Relaxed surfaces of CoBr2 (Pna21)

Miller indices refer to the conventional cell with roughly a = 6.9 Å, b = 8.4 Å, c = 6.6 Å. A slab's termination, or an adsorbate's site, needn't be the most stable one. Unless it was free, the lattice is the bulk crystal's, which may come from another functional.

A (011) slab (24 Br and 12 Co atoms, net moment 1.3 μB), relaxed in r2SCAN with the first 12 atoms held:
36
Lattice="6.7557 0 0 0 10.472 0 0 0 27.9717" pbc="T T F"
Br 6.296 3.641 12.103
Br 3.837 8.877 12.103
Co 2.858 0.515 12.697
Co 0.52 5.751 12.697
Br 0.59 0.074 13.342
Br 2.788 5.31 13.342
Co 6.236 2.106 13.953
Co 3.897 7.342 13.953
Br 3.968 1.581 14.532
Br 6.166 6.817 14.532
Br 0.459 3.172 15.868
Br 2.918 8.408 15.868
Br 3.749 2.312 7.03
Br 6.385 7.548 7.03
Br 0.413 3.877 8.104
Br 2.965 9.113 8.104
Co 4.064 0.656 8.723
Co 6.07 5.892 8.723
Co 2.688 3.568 8.8
Co 0.69 8.804 8.8
Br 6.355 0.381 9.36
Br 3.779 5.617 9.36
Br 3.019 1.852 10.606
Br 0.359 7.088 10.606
Br 3.863 4.878 17.095
Br 6.271 10.114 17.095
Co 0.514 1.696 17.831
Co 2.864 6.932 17.831
Br 2.813 1.339 18.364
Br 0.565 6.575 18.364
Co 3.884 3.402 19.03
Co 6.25 8.638 19.03
Br 6.125 2.798 19.6
Br 4.009 8.034 19.6
Br 2.848 4.433 20.767
Br 0.53 9.669 20.767

A (110) slab (16 Br and 8 Co atoms), relaxed in r2SCAN with the first 8 atoms held:
24
Lattice="6.4903 0 0 0 10.6385 0 0 0 23.9794" pbc="T T F"
Br 0.042 3.823 10.359
Co 2.445 3.816 10.443
Br 3.225 1.586 10.839
Br 6.47 7.655 11.751
Br 3.225 5.215 12.229
Br 6.47 0.645 13.14
Co 5.69 9.054 13.537
Br 3.287 9.047 13.62
Br 3.22 0.929 6.928
Br 0.064 7.132 7.995
Br 3.365 4.846 8.48
Co 2.524 0.209 8.971
Br 0.101 0.21 9.117
Co 5.408 5.628 9.369
Co 5.766 8.72 9.646
Br 3.375 8.645 9.664
Br 0.129 4.226 14.316
Co 2.52 4.151 14.333
Co 2.166 7.254 14.634
Br 3.345 2.022 14.859
Co 5.768 2.024 15.007
Br 0.116 8.03 15.506
Br 3.311 5.733 15.989
Br 6.464 1.306 17.051

A (011) slab (24 Br and 12 Co atoms), relaxed in r2SCAN with the first 14 atoms held:
36
Lattice="6.7557 0 0 0 10.472 0 0 0 29.3004" pbc="T T F"
Br 0.459 3.172 12.103
Br 2.918 8.408 12.103
Br 3.837 4.854 13.432
Br 6.296 10.09 13.432
Co 0.52 1.728 14.026
Co 2.858 6.964 14.026
Br 2.788 1.287 14.67
Br 0.59 6.523 14.67
Co 3.897 3.319 15.282
Co 6.236 8.555 15.282
Br 6.166 2.794 15.861
Br 3.968 8.03 15.861
Br 2.918 4.386 17.197
Br 0.459 9.622 17.197
Br 3.175 1.934 7.163
Br 3.828 8.796 8.368
Br 6.32 3.733 8.544
Co 2.902 0.512 8.928
Br 0.599 0.023 9.55
Br 2.94 5.223 9.669
Co 6.155 1.967 10.146
Co 0.646 4.986 10.229
Co 3.958 7.328 10.214
Br 3.973 1.448 10.913
Br 6.265 6.966 10.883
Br 3.831 0.894 18.305
Br 6.251 6.072 18.425
Co 2.866 2.974 19.144
Co 0.509 8.108 19.106
Br 0.624 2.503 19.777
Br 2.783 7.678 19.78
Co 4.133 9.587 19.761
Co 6.291 4.594 20.379
Br 6.14 9.284 20.904
Br 4.037 3.912 20.972
Br 0.492 5.743 22.118

A (001) slab (32 Br and 16 Co atoms), relaxed in r2SCAN with the first 12 atoms held:
48
Lattice="6.7557 0 0 0 16.4363 0 0 0 27.0007" pbc="T T F"
Co 2.858 5.15 12.658
Co 6.236 7.177 12.658
Co 2.858 13.368 12.658
Co 6.236 15.395 12.658
Br 0.59 5.203 13.438
Br 3.968 7.124 13.438
Br 0.59 13.421 13.438
Br 3.968 15.342 13.438
Br 0.459 0.983 13.5
Br 3.837 3.126 13.5
Br 0.459 9.201 13.5
Br 3.837 11.345 13.5
Br 0.319 0.709 7.075
Br 3.705 3.408 7.074
Co 0.563 1.066 9.294
Co 3.942 3.047 9.293
Br 2.805 1.121 10.181
Br 6.182 2.991 10.184
Br 3.124 9.231 10.231
Br 6.502 11.315 10.232
Br 3.021 5.116 10.305
Br 6.518 7.394 10.299
Br 3.14 13.153 10.299
Br 6.401 15.432 10.305
Co 0.877 9.374 10.995
Co 4.254 11.173 10.998
Co 0.498 0.953 15.887
Co 3.876 3.156 15.887
Co 0.799 9.12 16.048
Co 4.172 11.435 16.051
Br 3.255 5.378 16.619
Br 3.118 9.356 16.618
Br 6.494 11.185 16.624
Br 6.628 15.169 16.619
Br 6.494 7.083 16.74
Br 3.114 13.474 16.741
Br 2.711 1.249 16.755
Br 6.089 2.862 16.754
Co 3.06 5.788 18.982
Co 0.221 6.206 18.965
Co 3.594 14.344 18.968
Co 6.435 14.76 18.982
Br 1.406 4.168 19.554
Br 4.782 16.38 19.559
Br 1.865 7.763 19.733
Br 5.24 12.784 19.73
Br 5.028 5.903 20.305
Br 1.646 14.647 20.308

A (012) slab (32 Br and 16 Co atoms, net moment 0.3 μB), relaxed in r2SCAN with the first 19 atoms held:
48
Lattice="6.7557 0 0 0 17.6714 0 0 0 26.8552" pbc="T T F"
Co 2.858 2.7 11.538
Br 6.166 9.264 11.479
Br 3.837 0.509 11.577
Br 0.59 2.463 12.282
Co 6.236 4.586 12.282
Br 2.918 11.172 12.299
Br 3.968 4.25 12.988
Co 0.52 15.358 13.047
Br 6.296 13.166 13.087
Br 0.459 6.159 13.808
Br 2.788 15.121 13.791
Co 3.897 17.243 13.791
Br 6.166 16.907 14.497
Br 3.837 8.153 14.596
Co 2.858 10.344 14.556
Br 2.918 1.145 15.318
Br 0.59 10.107 15.301
Co 6.236 12.229 15.3
Br 3.968 11.894 16.006
Br 6.397 15.396 7.161
Br 3.045 17.305 7.684
Br 6.43 1.537 8.418
Co 0.798 17.096 8.438
Br 3.598 10.476 8.736
Co 4.196 1.157 9.112
Br 3.092 3.283 9.23
Br 0.247 12.205 9.274
Co 5.948 14.334 9.257
Br 3.644 14.283 9.925
Co 2.508 12.177 10.036
Br 6.352 5.6 10.122
Br 0.22 16.061 10.67
Br 2.823 7.3 10.814
Co 3.877 9.415 10.873
Co 0.578 7.194 11.65
Br 6.315 3.207 16.134
Br 0.505 13.745 16.668
Br 2.861 5.096 16.795
Co 3.881 7.275 16.922
Co 0.57 4.919 17.526
Br 6.221 7.036 17.472
Br 3.901 15.789 17.475
Co 2.883 0.149 17.581
Co 6.204 2.081 18.277
Br 2.89 8.762 18.322
Br 0.6 17.662 18.289
Br 3.964 1.726 19.034
Br 0.42 3.808 19.646
